Relaxed structures: amorphous Sn77Zr23 oxide

A learned potential made each cell by melting and quenching, and DFT then relaxed it at 0 K.

A cell of the glass, with its volume free (O68Sn26Zr8), relaxed in r2SCAN+rVV10:
102
Lattice="11.0864 0 0 0 11.0864 0 0 0 11.0864" pbc="T T T"
O 2.26 7.142 0.087
O 4.415 8.353 0.092
O 4.576 2.494 0.23
Sn 1.549 4.716 0.31
Sn 2.308 9.182 0.366
O 7.107 7.295 0.604
O 9.977 2.8 0.692
O 7.335 4.326 0.725
Zr 2.327 1.465 0.944
O 9.146 10.634 1.013
Sn 9.271 4.698 1.092
Sn 4.032 6.599 1.117
Sn 6.247 2.757 1.221
O 3.405 10.698 1.229
O 0.042 5.469 1.406
O 0.672 8.863 1.458
O 6.354 9.673 1.531
O 0.554 0.71 1.837
O 7.761 1.689 1.901
O 1.191 3.127 1.877
O 2.903 5.069 1.85
O 8.93 6.339 2.299
O 3.327 8.2 2.409
Sn 10.598 10.1 2.377
O 5.475 6.462 2.511
Zr 7.341 7.559 2.622
Sn 7.62 10.923 2.633
O 3.375 2.036 2.72
Sn 4.545 9.918 2.68
Sn 10.664 2.238 2.858
O 8.765 9.148 3.039
O 5.588 0.539 3.116
O 5.884 3.518 3.08
O 9.671 3.951 3.104
O 9.496 0.639 3.38
Sn 2.286 3.576 3.529
Zr 10.688 5.86 3.484
O 5.815 8.881 3.936
O 3.026 10.106 4.126
Sn 4.885 2.13 4.156
O 0.714 7.568 4.177
O 1.044 4.849 4.274
Zr 5.234 5.474 4.297
O 7.156 6.408 4.305
O 0.996 1.933 4.361
Sn 2.616 8.133 4.361
O 0.157 10.303 4.377
O 3.887 3.901 4.667
O 7.525 10.874 4.703
O 3.859 6.751 4.902
O 3.358 1.332 5.34
O 9.785 6.441 5.257
Zr 1.685 0.141 5.365
Zr 9.46 10.989 5.382
Sn 6.396 9.594 5.725
O 9.359 1.82 5.797
O 5.757 2.134 6.044
O 6.214 5.001 6.117
Sn 7.954 6.19 6.138
Sn 0.027 7.826 6.13
O 1.802 8.973 6.17
O 9.657 9.143 6.31
O 7.156 8.008 6.583
O 4.758 10.297 6.559
O 0.115 0.383 6.995
Sn 4.004 1.552 7.189
O 8.536 4.485 7.176
Sn 6.783 3.436 7.275
O 7.614 10.493 7.27
O 0.719 6.59 7.539
Sn 9.919 2.042 7.648
O 2.581 0.068 7.699
O 9.156 6.901 7.724
O 3.417 3.274 7.891
O 3.744 7.432 8.048
Sn 3.697 9.388 8.026
O 7.941 2.007 8.138
O 10.966 3.54 8.186
Zr 8.542 8.778 8.225
Zr 10.223 5.343 8.521
O 5.302 1.694 8.644
Sn 6.764 0.41 8.882
O 10.386 9.218 8.876
Sn 0.647 10.657 8.887
O 6.11 4.293 8.973
Sn 2.109 6.827 9.058
O 6.952 7.508 9.204
O 2.014 8.983 9.277
O 5.21 10.061 9.261
O 10.172 0.945 9.397
Sn 4.199 3.671 9.689
O 2.892 5.152 9.792
O 0.497 5.732 9.92
O 7.772 9.988 9.851
O 8.939 5.331 10.179
Sn 6.911 5.75 10.269
O 7.141 1.474 10.586
O 2.176 2.907 10.639
Sn 6.26 8.856 10.636
O 1.628 11.069 10.59
O 5.069 5.367 10.985
Sn 9.034 1.214 11.08

A cell of the glass, with its volume free (O68Sn26Zr8), relaxed in r2SCAN+rVV10:
102
Lattice="10.9421 0 0 0 10.9421 0 0 0 10.9421" pbc="T T T"
Zr 6.167 4.121 0.124
O 9.364 7.589 0.079
O 2.778 9.991 0.081
O 2.406 7.241 0.263
O 6.797 6.094 0.371
O 9.802 10.182 0.469
O 10.574 5.043 0.614
Zr 0.83 10.317 0.612
O 8.152 4.06 0.734
Sn 3.841 8.523 0.946
Sn 6.77 10.393 0.89
O 0.447 2.496 1.222
O 2.118 4.756 1.27
O 5.798 8.665 1.363
O 0.65 8.497 1.533
Sn 0.938 6.472 1.62
O 5.043 3.999 1.715
Sn 9.653 3.426 1.77
O 4.353 6.57 1.81
O 3.276 1.499 2.125
Sn 6.243 6.823 2.221
Zr 9.569 8.698 2.157
O 8.141 10.178 2.387
O 0.6 0.073 2.498
O 5.879 0.128 2.537
O 8.789 1.943 2.697
Sn 3.512 4.902 2.711
O 3.354 9.468 2.678
Sn 1.49 1.828 2.896
O 10.275 6.771 2.866
O 7.933 7.545 2.851
O 2.256 6.573 3.324
O 9.766 4.376 3.534
Zr 4.315 0.668 3.579
O 2.126 3.6 3.634
Zr 7.693 0.724 3.73
O 6.896 5.277 3.651
O 6.017 1.998 3.961
O 10.155 9.199 4.004
Sn 8.743 6.139 4.109
O 5.075 7.606 4.183
Sn 3.123 8.249 4.209
O 0.17 1.943 4.418
O 2.248 0.43 4.495
O 4.222 4.633 4.609
Sn 6.026 3.779 4.837
Zr 0.207 10.658 4.766
O 9.23 0.555 5.295
Sn 10.017 3.374 5.264
O 4.383 10.027 5.265
O 7.138 10.219 5.304
O 3.997 2.006 5.396
O 7.917 3.154 5.39
O 1.799 8.947 5.5
Sn 2.557 3.421 5.611
O 7.841 7.426 5.565
Sn 6.053 8.608 5.604
O 0.771 4.343 5.969
O 9.179 5.296 5.966
Sn 3.195 0.378 6.421
O 0.069 7.232 6.826
O 5.857 3.882 6.913
O 0.334 10.58 6.86
Sn 8.325 10.752 6.938
O 1.813 1.838 6.965
O 9.749 2.645 7.116
Sn 9.014 6.964 7.188
O 5.364 7.73 7.205
O 2.991 4.38 7.315
O 7.262 1.503 7.512
Sn 7.821 3.407 7.458
Sn 1.226 8.802 7.539
O 8.981 8.935 7.666
Zr 0.853 5.431 7.751
O 2.303 7.07 7.938
O 4.34 1.278 8.032
O 2.824 10.102 8.002
O 6.536 10.109 7.953
Sn 0.142 1.412 8.179
Sn 4.335 3.402 8.397
O 9.399 0.297 8.677
O 10.02 5.806 8.665
O 7.701 6.908 8.757
Sn 6.258 8.297 8.887
O 0.269 3.228 9.091
Sn 6.365 0.845 9.176
O 7.832 4.283 9.182
O 0.435 8.971 9.397
Sn 3.211 0.476 9.648
O 5.771 2.725 9.605
O 4.675 5.03 9.636
O 1.781 5.211 9.571
Sn 3.314 6.489 9.565
Sn 9.416 9.26 9.679
O 1.162 0.698 9.851
O 3.074 2.575 9.984
O 4.599 7.977 9.954
O 7.435 9.27 10.237
O 5.046 10.832 10.349
Zr 8.804 5.751 10.376
Sn 1.414 3.573 10.67
O 7.417 1.049 10.866

A cell of the glass, with its volume free (O68Sn26Zr8), relaxed in r2SCAN+rVV10:
102
Lattice="10.9334 0 0 0 10.9334 0 0 0 10.9334" pbc="T T T"
O 3.829 4.726 0.01
O 5.618 2.348 0.13
Sn 10.452 10.637 0.07
Zr 7.44 1.346 0.388
O 8.413 10.448 0.373
O 8.307 7.549 0.527
Sn 10.51 3.581 0.912
O 5.558 6.403 0.9
Sn 10.262 7.357 0.919
O 3.033 2.253 1.039
O 2.893 10.478 1.043
O 5.639 9.138 1.141
Sn 2.433 5.943 1.211
O 10.767 1.367 1.313
Sn 7.406 5.834 1.389
Sn 4.67 3.553 1.523
O 3.28 7.679 1.58
O 10.55 9.384 1.639
O 1.194 4.434 1.974
O 6.619 4.106 2.194
O 0.849 7.133 2.211
O 7.559 1.491 2.289
O 9.184 5.969 2.352
Sn 5.046 7.628 2.433
Zr 3.101 0.685 2.615
O 9.685 3.337 2.697
O 3.624 4.964 2.672
O 4.253 2.406 3.139
O 6.835 6.913 3.163
Sn 0.597 8.915 3.299
O 1.642 1.958 3.366
Sn 10.623 1.654 3.496
Sn 7.778 3.007 3.543
O 4.724 0.074 3.794
Sn 2.195 4.008 3.834
O 9.624 8.217 3.784
O 2.159 10.094 3.818
O 10.449 10.678 4.038
O 7.216 9.917 4.103
Zr 8.569 6.558 4.306
O 4.5 8.049 4.32
O 9.209 2.147 4.848
O 6.382 2.591 4.871
O 8.103 4.586 4.871
O 2.368 5.808 4.963
Sn 8.923 9.734 4.995
Sn 4.662 1.636 5.107
O 0.626 3.477 5.112
Zr 5.605 9.619 5.232
O 0.743 8.464 5.275
O 3.225 3.059 5.403
O 5.279 5.146 5.419
O 10.19 5.825 5.529
O 8.262 7.949 5.938
Sn 2.183 9.819 5.976
Zr 4.173 6.614 6.083
Zr 9.76 3.858 6.191
Sn 0.974 6.613 6.198
O 3.975 10.684 6.157
O 1.475 0.828 6.337
Sn 6.37 3.961 6.477
O 5.585 8.029 6.611
O 6.606 10.614 6.694
O 9.377 10.728 6.695
Sn 1.826 2.872 6.815
O 2.596 7.858 6.865
O 5.199 2.222 6.967
O 8.047 3.095 7.128
O 1.382 4.801 7.372
O 10.873 2.463 7.528
O 7.275 5.61 7.609
Sn 7.212 7.584 7.649
O 1.087 9.69 7.748
Sn 0.058 0.472 7.806
O 4.257 5.987 7.988
Sn 7.858 0.047 8.105
O 0.285 6.995 8.095
O 9.702 4.637 8.269
O 2.966 2.783 8.538
O 5.839 3.925 8.708
O 8.125 9.043 8.732
Sn 5.065 2.07 8.945
Sn 1.593 8.214 9.043
O 7.147 1.707 9.077
Zr 8.04 3.858 9.112
O 9.532 0.447 9.208
Sn 0.471 5.198 9.162
O 6.164 7.577 9.449
O 3.439 8.582 9.547
O 3.793 0.68 9.612
Zr 5.219 5.73 9.686
O 1.012 0.469 9.783
O 6.125 10.556 10.029
Sn 2.23 1.951 10.228
O 0.814 3.43 10.236
O 1.744 6.405 10.243
O 0.01 8.676 10.269
O 7.22 5.139 10.425
Sn 7.181 8.928 10.633
Sn 4.256 9.921 10.682
O 8.8 2.891 10.835
O 10.245 5.483 10.905

A cell of the glass, with its volume free (O68Sn26Zr8), relaxed in r2SCAN+rVV10:
102
Lattice="10.8985 0 0 0 10.8985 0 0 0 10.8985" pbc="T T T"
O 1.583 6.455 0.01
Zr 8.82 1.352 0.3
O 0.447 8.738 0.355
O 3.152 3.751 0.689
O 8.272 4.019 0.694
O 4.175 6.191 0.704
Sn 0.674 10.711 0.728
O 0.573 4.182 0.827
O 9.615 6.184 0.892
O 9.507 10.48 1.009
Sn 4.812 2.697 1.149
Zr 5.069 8.158 1.099
Sn 9.449 8.297 1.064
O 1.97 1.352 1.21
O 7.398 8.736 1.37
O 7.183 1.198 1.613
Sn 2.446 5.514 1.606
Sn 9.784 4.446 2.062
O 9.458 2.395 2.195
O 5.173 10.153 2.354
O 5.895 3.593 2.566
Sn 7.236 10.266 2.643
O 1.57 6.902 2.672
O 0.796 10.451 2.766
O 3.864 2.074 2.897
O 4.115 7.821 3.013
O 9.735 8.019 2.962
Sn 7.635 2.593 3.097
Sn 2.105 1.055 3.216
O 3.254 4.986 3.472
O 10.896 5.001 3.607
O 8.327 4.413 3.651
O 8.787 10.711 3.769
O 6.653 8.831 4.026
Sn 4.632 9.448 4.146
Sn 4.484 3.559 4.165
Sn 10.312 9.44 4.176
O 6.601 1.428 4.27
O 1.131 2.349 4.284
Sn 2.581 6.981 4.334
O 2.988 10.647 4.463
O 1.077 8.401 5.017
Sn 9.649 5.092 5.101
O 5.735 4.597 5.211
O 3.55 8.416 5.555
O 0.079 10.786 5.617
O 4.374 2.222 5.711
O 9.241 8.403 5.715
Sn 7.278 8.899 5.914
O 5.459 10.152 5.882
Sn 0.441 1.906 6.081
O 9.781 3.338 6.109
O 2.92 6.041 6.099
Sn 6.167 1.097 6.188
O 5.985 7.33 6.24
Sn 1.926 9.851 6.153
O 8.332 5.844 6.409
O 10.889 6.003 6.419
O 7.87 10.801 6.542
O 1.724 3.419 6.831
Zr 6.396 5.373 6.835
O 2.06 0.844 6.851
O 7.124 2.592 7.116
Zr 4.349 7.822 7.447
Sn 3.319 2.301 7.475
Zr 1.643 5.393 7.475
Zr 9.674 7.355 7.633
O 10.136 1.467 7.743
O 7.896 8.473 7.848
O 2.789 9.255 7.937
Sn 9.324 10.543 7.893
O 5.046 1.053 8.025
Sn 9.016 3.215 8.039
O 10.762 9.192 7.974
O 4.601 3.788 8.122
O 5.362 6.224 8.41
O 5.368 9.179 8.512
O 7.289 4.443 8.571
O 2.999 6.74 8.651
O 0.515 6.833 8.686
Sn 6.086 2.65 9.022
O 10.7 3.888 9.014
O 9.083 5.915 9.148
O 2.825 1.731 9.341
O 2.24 4.412 9.312
O 8.172 10.756 9.522
O 8.019 2.314 9.589
Zr 4.103 10.549 9.648
Sn 4.082 5.283 9.734
Zr 1.785 8.284 9.743
Sn 7.138 8.958 9.731
O 8.98 8.241 10.046
Sn 10.809 5.565 10.216
O 2.046 10.346 10.161
Sn 7.514 5.417 10.387
O 5.159 1.503 10.537
Sn 1.556 2.751 10.498
O 10.795 1.506 10.591
O 5.677 4.12 10.569
O 6.455 7.087 10.636
O 3.628 8.593 10.655
O 5.692 9.875 10.818
